Relaxed crystal structures

KPt2Au3 (P6/mmm), relaxed in r2SCAN:
{"group": "P6/mmm", "cell": {"a": 5.78, "c": 4.265}, "sites": [["K", "1a", 0, 0, 0], ["Pt", "2c", "1/3", "2/3", 0], ["Au", "3g", 0.5, 0, 0.5]]}

NaPt2Au3 (P6/mmm), relaxed in r2SCAN:
{"group": "P6/mmm", "cell": {"a": 5.522, "c": 4.43}, "sites": [["Na", "1a", 0, 0, 0], ["Pt", "2c", "1/3", "2/3", 0], ["Au", "3g", 0.5, 0, 0.5]]}

KZn3InO5 (R3m), relaxed in r2SCAN:
{"group": "R3m", "cell": {"a": 3.261, "c": 41.92}, "sites": [["K", "3a", 0, 0, 0], ["In", "3a", 0, 0, 0.74], ["Zn", "3a", 0, 0, 0.1463], ["Zn", "3a", 0, 0, 0.5414], ["Zn", "3a", 0, 0, 0.2697], ["O", "3a", 0, 0, 0.379], ["O", "3a", 0, 0, 0.0994], ["O", "3a", 0, 0, 0.4944], ["O", "3a", 0, 0, 0.2229], ["O", "3a", 0, 0, 0.6198]]}

KCd3InO5 (R3m), relaxed in r2SCAN:
{"group": "R3m", "cell": {"a": 3.356, "c": 42.831}, "sites": [["K", "3a", 0, 0, 0], ["In", "3a", 0, 0, 0.4076], ["Cd", "3a", 0, 0, 0.8074], ["Cd", "3a", 0, 0, 0.2042], ["Cd", "3a", 0, 0, 0.601], ["O", "3a", 0, 0, 0.7174], ["O", "3a", 0, 0, 0.1027], ["O", "3a", 0, 0, 0.5002], ["O", "3a", 0, 0, 0.8972], ["O", "3a", 0, 0, 0.2939]]}

KCd3InO5 (P2/m), relaxed in r2SCAN:
{"group": "P2/m", "cell": {"a": 5.803, "b": 3.338, "c": 14.261, "beta": 97.51}, "sites": [["K", "1a", 0, 0, 0], ["K", "1e", 0.5, 0.5, 0], ["In", "2m", 0.4032, 0, 0.211], ["Cd", "2n", 0.9017, 0.5, 0.2081], ["Cd", "2m", 0.8042, 0, 0.4026], ["Cd", "2n", 0.3012, 0.5, 0.4061], ["O", "2m", 0.6931, 0, 0.1338], ["O", "2n", 0.2264, 0.5, 0.1359], ["O", "2m", 0.1208, 0, 0.3088], ["O", "2n", 0.5922, 0.5, 0.308], ["O", "1g", 0.5, 0, 0.5], ["O", "1f", 0, 0.5, 0.5]]}

KZn3InO5 (P21/m), relaxed in r2SCAN:
{"group": "P2_1/m", "cell": {"a": 5.583, "b": 3.209, "c": 14.037, "beta": 97.1}, "sites": [["K", "2e", 0.2475, 0.25, 0.0003], ["In", "2e", 0.373, 0.25, 0.4043], ["Zn", "2e", 0.9746, 0.25, 0.1951], ["Zn", "2e", 0.1294, 0.25, 0.6052], ["Zn", "2e", 0.5232, 0.25, 0.8091], ["O", "2e", 0.6273, 0.25, 0.1386], ["O", "2e", 0.0126, 0.25, 0.3361], ["O", "2e", 0.7349, 0.25, 0.4984], ["O", "2e", 0.4752, 0.25, 0.6688], ["O", "2e", 0.874, 0.25, 0.8582]]}
